Relaxed structures from a DFT study of a free-standing (001) film of 6 cation layers cut from anatase (I41/amd) TiO2; 2×2 cell, with 3 HCl taken up on each face per 57 Å² cell

They can include metastable forms, forms that only their symmetry keeps from distorting, and reference structures, such as a clean host or a free molecule. Many lattices were held, and may come from another functional. Learned potentials proposed many of the starting structures, and made any amorphous part.

A film (6 Cl, 6 H, 48 O and 24 Ti atoms), relaxed in r2SCAN+rVV10:
84
Lattice="7.5494 0 0 0 7.5494 0 0 0 30.8" pbc="T T F"
Cl 0.428 7.021 6.984
Cl 3.799 4.085 7.084
H 2.542 7.355 7.137
H 3.659 6.28 7.171
O 3.482 7.22 7.402
H 3.867 1.907 7.939
Cl 7.525 2.183 8.147
O 3.772 1.857 8.902
O 7.451 5.598 9.301
Ti 0.033 7.37 9.288
Ti 3.785 3.894 9.433
O 3.863 5.674 9.475
Ti 3.811 7.511 9.494
Ti 7.545 3.887 9.689
O 1.854 0.051 9.817
O 5.728 0.11 9.775
O 5.655 3.662 9.936
O 1.897 3.751 9.91
O 0.009 0.007 11.383
O 3.789 0.115 11.39
O 3.774 3.684 11.494
O 0.005 3.761 11.541
Ti 1.862 0.018 11.804
Ti 5.716 0.019 11.803
Ti 1.945 3.771 11.885
Ti 5.606 3.76 11.885
O 1.93 5.678 12.231
O 5.635 5.672 12.219
O 1.857 1.881 12.257
O 5.706 1.88 12.271
O 1.871 0.003 13.813
O 5.693 0 13.797
O 1.918 3.78 13.844
O 5.64 3.777 13.855
Ti 1.889 1.879 14.23
Ti 5.672 1.876 14.241
Ti 1.894 5.68 14.223
Ti 5.668 5.677 14.21
O 0.005 1.891 14.639
O 3.781 1.856 14.629
O 0.007 5.661 14.616
O 3.78 5.699 14.623
O 1.893 1.9 16.204
O 5.668 1.851 16.23
O 1.892 5.658 16.213
O 5.669 5.705 16.186
Ti 0.013 1.876 16.621
Ti 3.773 1.872 16.611
Ti 3.787 5.681 16.6
Ti 7.548 5.674 16.603
O 0.038 0 17.034
O 3.756 0.001 17.021
O 3.808 3.779 16.984
O 7.522 3.778 16.987
O 0.108 1.882 18.596
O 3.673 1.881 18.588
O 3.893 5.676 18.584
O 7.439 5.674 18.585
Ti 3.828 3.782 18.941
Ti 3.75 0.003 19.026
Ti 7.48 3.781 18.952
Ti 0.054 7.548 19.031
O 5.653 3.623 19.347
O 1.886 3.911 19.293
O 5.678 0.154 19.444
O 1.896 7.438 19.443
O 3.774 3.794 20.916
O 7.534 3.799 20.903
O 3.745 7.509 20.998
Ti 1.878 3.686 21.132
O 0.065 7.489 21.052
Ti 5.698 7.486 21.333
Ti 5.651 3.893 21.404
O 5.696 5.66 21.371
Ti 1.93 0.19 21.527
O 1.833 1.951 21.453
O 5.709 1.84 21.905
Cl 1.829 5.385 22.683
H 5.753 1.898 22.872
O 5.316 7.226 23.415
H 5.377 6.277 23.659
H 4.419 7.525 23.698
Cl 2.385 0.578 23.816
Cl 5.567 4.051 23.751

A film (6 Cl, 6 H, 48 O and 24 Ti atoms), relaxed in r2SCAN+rVV10:
84
Lattice="7.5494 0 0 0 7.5494 0 0 0 30.9" pbc="T T F"
Cl 4.187 7.015 7.016
Cl 0.019 4.084 7.116
H 7.421 6.275 7.204
H 6.306 7.352 7.168
O 7.245 7.215 7.434
H 0.101 1.905 7.969
Cl 3.742 2.179 8.177
O 7.547 1.855 8.931
O 3.679 5.593 9.338
Ti 3.801 7.365 9.32
Ti 0.003 3.893 9.465
O 0.077 5.672 9.507
Ti 0.028 7.51 9.525
Ti 3.767 3.881 9.72
O 1.948 0.102 9.806
O 5.623 0.055 9.847
O 5.667 3.74 9.944
O 1.875 3.662 9.966
O 3.778 0.006 11.415
O 0.009 0.114 11.42
O 7.543 3.682 11.526
O 3.776 3.754 11.573
Ti 1.935 0.016 11.835
Ti 5.63 0.017 11.835
Ti 1.825 3.756 11.914
Ti 5.713 3.765 11.92
O 1.926 1.876 12.302
O 5.628 1.879 12.295
O 1.856 5.67 12.25
O 5.699 5.675 12.259
O 5.656 0.002 13.84
O 1.924 7.547 13.832
O 1.873 3.773 13.882
O 5.7 3.776 13.881
Ti 1.901 5.672 14.24
Ti 5.678 5.68 14.248
Ti 1.906 1.875 14.273
Ti 5.673 1.873 14.272
O 0.014 5.695 14.65
O 3.789 5.661 14.64
O 0.015 1.852 14.669
O 3.788 1.888 14.679
O 1.903 5.669 16.221
O 5.676 5.703 16.231
O 1.902 1.895 16.261
O 5.676 1.861 16.251
Ti 0.018 5.683 16.628
Ti 3.786 5.681 16.627
Ti 0.012 1.876 16.652
Ti 3.79 1.884 16.661
O 3.818 3.783 17.019
O 7.541 3.78 17.019
O 0.034 0.005 17.061
O 3.767 0.009 17.069
O 7.541 1.881 18.641
O 0.064 5.677 18.606
O 3.764 5.68 18.598
O 3.834 1.886 18.651
Ti 3.866 3.8 18.986
Ti 7.527 3.79 18.98
Ti 0.06 7.539 19.065
Ti 3.755 7.539 19.067
O 1.915 3.801 19.328
O 5.697 3.875 19.374
O 1.912 0 19.486
O 5.682 7.443 19.48
O 3.815 3.895 20.934
O 0.024 3.814 20.956
O 0.067 7.505 21.053
O 3.742 7.454 21.095
Ti 1.924 3.675 21.18
Ti 5.663 0.05 21.375
O 5.611 1.886 21.393
Ti 5.688 3.666 21.435
Ti 1.889 0.191 21.58
O 2.014 1.963 21.565
O 5.694 5.702 21.967
Cl 1.946 5.378 22.722
H 5.594 5.653 22.929
O 5.992 0.341 23.466
H 6.931 0.203 23.731
H 5.818 1.28 23.697
Cl 5.683 3.474 23.784
Cl 1.497 0.54 23.884

A film (6 Cl, 6 H, 48 O and 24 Ti atoms), relaxed in r2SCAN+rVV10:
84
Lattice="7.5494 0 0 0 7.5494 0 0 0 30.9" pbc="T T F"
Cl 7.149 3.253 7.014
Cl 3.784 0.316 7.114
H 3.918 2.512 7.202
H 5.03 3.59 7.167
O 4.092 3.452 7.433
H 3.689 5.687 7.97
Cl 0.047 5.962 8.178
O 3.789 5.638 8.932
O 0.108 1.827 9.332
Ti 7.536 3.599 9.319
Ti 3.787 0.126 9.463
O 3.712 1.906 9.504
Ti 3.76 3.743 9.525
Ti 0.023 0.116 9.719
O 5.715 3.837 9.847
O 1.841 3.883 9.806
O 5.672 7.525 9.943
O 1.915 7.45 9.965
O 0.011 3.783 11.415
O 3.781 3.891 11.42
O 3.796 7.464 11.524
O 0.015 7.538 11.572
Ti 1.854 3.794 11.835
Ti 5.708 3.795 11.835
Ti 5.625 0 11.919
Ti 1.965 7.542 11.913
O 1.935 1.901 12.257
O 5.64 1.906 12.261
O 1.865 5.657 12.295
O 5.711 5.66 12.292
O 1.872 3.776 13.832
O 5.694 3.78 13.84
O 1.926 0.007 13.881
O 5.647 0.01 13.881
Ti 1.899 1.902 14.254
Ti 5.672 1.911 14.257
Ti 1.895 5.655 14.26
Ti 5.676 5.654 14.264
O 0.012 1.891 14.658
O 3.784 1.929 14.665
O 3.785 5.633 14.655
O 0.01 5.67 14.662
O 1.897 1.891 16.243
O 5.674 1.929 16.236
O 5.672 5.635 16.246
O 1.898 5.669 16.24
Ti 0.01 1.902 16.647
Ti 3.786 1.911 16.644
Ti 0.013 5.654 16.641
Ti 3.782 5.653 16.637
O 3.81 0.01 17.019
O 7.532 0.007 17.02
O 0.035 3.776 17.069
O 3.764 3.78 17.061
O 3.817 1.906 18.639
O 7.525 1.901 18.644
O 0.043 5.657 18.606
O 3.749 5.66 18.609
Ti 3.834 0 18.981
Ti 7.495 7.542 18.987
Ti 0.055 3.794 19.067
Ti 3.749 3.795 19.066
O 1.895 7.536 19.328
O 5.663 7.466 19.376
O 1.897 3.786 19.485
O 5.677 3.891 19.48
O 7.544 7.449 20.936
O 3.787 7.525 20.956
O 3.742 3.836 21.054
O 0.067 3.883 21.095
Ti 1.887 0.115 21.181
Ti 5.672 0.126 21.437
O 5.748 1.906 21.397
Ti 5.697 3.742 21.375
O 1.801 1.826 21.565
Ti 1.92 3.599 21.582
O 5.669 5.638 21.967
Cl 1.866 5.962 22.723
H 5.767 5.687 22.93
O 5.364 3.451 23.468
H 5.537 2.511 23.698
H 4.425 3.59 23.733
Cl 5.668 0.315 23.787
Cl 2.305 3.25 23.886

A film (6 Cl, 6 H, 48 O and 24 Ti atoms), relaxed in r2SCAN+rVV10:
84
Lattice="7.5494 0 0 0 7.5494 0 0 0 30.8" pbc="T T F"
Cl 4.185 3.237 6.991
Cl 0.002 0.303 7.09
H 6.302 3.575 7.143
H 7.416 2.498 7.176
O 7.242 3.438 7.407
H 0.08 5.676 7.943
Cl 3.745 5.95 8.154
O 7.542 5.625 8.907
O 3.671 1.816 9.313
Ti 3.799 3.588 9.296
Ti 0.002 0.114 9.439
O 0.082 1.893 9.478
Ti 0.029 3.73 9.498
Ti 3.765 0.104 9.695
O 5.621 3.82 9.821
O 1.946 3.877 9.782
O 1.873 7.43 9.94
O 5.664 7.518 9.918
O 3.775 3.781 11.39
O 0.006 3.881 11.394
O 3.772 7.525 11.548
O 7.54 7.459 11.499
Ti 1.932 3.787 11.811
Ti 5.628 3.786 11.809
Ti 1.823 7.532 11.888
Ti 5.712 7.542 11.894
O 1.855 1.893 12.226
O 5.693 1.898 12.237
O 1.917 5.649 12.275
O 5.631 5.652 12.263
O 1.913 3.769 13.808
O 5.637 3.772 13.815
O 5.691 0.001 13.856
O 1.853 7.548 13.856
Ti 1.883 1.894 14.221
Ti 5.663 1.903 14.234
Ti 1.883 5.648 14.241
Ti 5.664 5.645 14.234
O 3.774 1.878 14.628
O 7.548 1.926 14.634
O 0.001 5.622 14.639
O 3.772 5.666 14.632
O 1.885 1.885 16.198
O 5.661 1.923 16.221
O 5.664 5.63 16.209
O 1.884 5.666 16.23
Ti 0.005 1.908 16.618
Ti 3.765 1.9 16.613
Ti 3.776 5.647 16.6
Ti 7.543 5.651 16.631
O 3.793 0.001 16.987
O 7.513 0.004 16.998
O 3.753 3.772 17.019
O 0.024 3.779 17.051
O 0.103 1.898 18.592
O 3.691 1.893 18.604
O 3.873 5.652 18.563
O 7.474 5.657 18.616
Ti 3.835 7.536 18.936
Ti 7.466 0.011 18.963
Ti 3.775 3.791 19.018
Ti 0.057 3.771 19.051
O 5.645 0.115 19.34
O 1.881 7.421 19.301
O 5.675 3.669 19.429
O 1.908 3.883 19.457
O 7.538 0.132 20.929
O 3.786 7.335 20.918
O 3.775 3.99 21.006
Ti 1.863 0.097 21.122
O 0.08 3.687 21.069
O 2.095 1.822 21.398
Ti 5.642 3.68 21.361
Ti 5.57 0.093 21.46
Ti 1.941 3.575 21.516
O 6.045 5.666 21.464
O 5.575 1.904 21.66
H 6.993 5.685 21.669
Cl 1.661 5.934 22.665
O 5.29 4.051 23.397
H 5.225 5.008 23.598
Cl 5.293 7.335 23.722
Cl 2.294 3.211 23.809
H 4.488 3.624 23.765
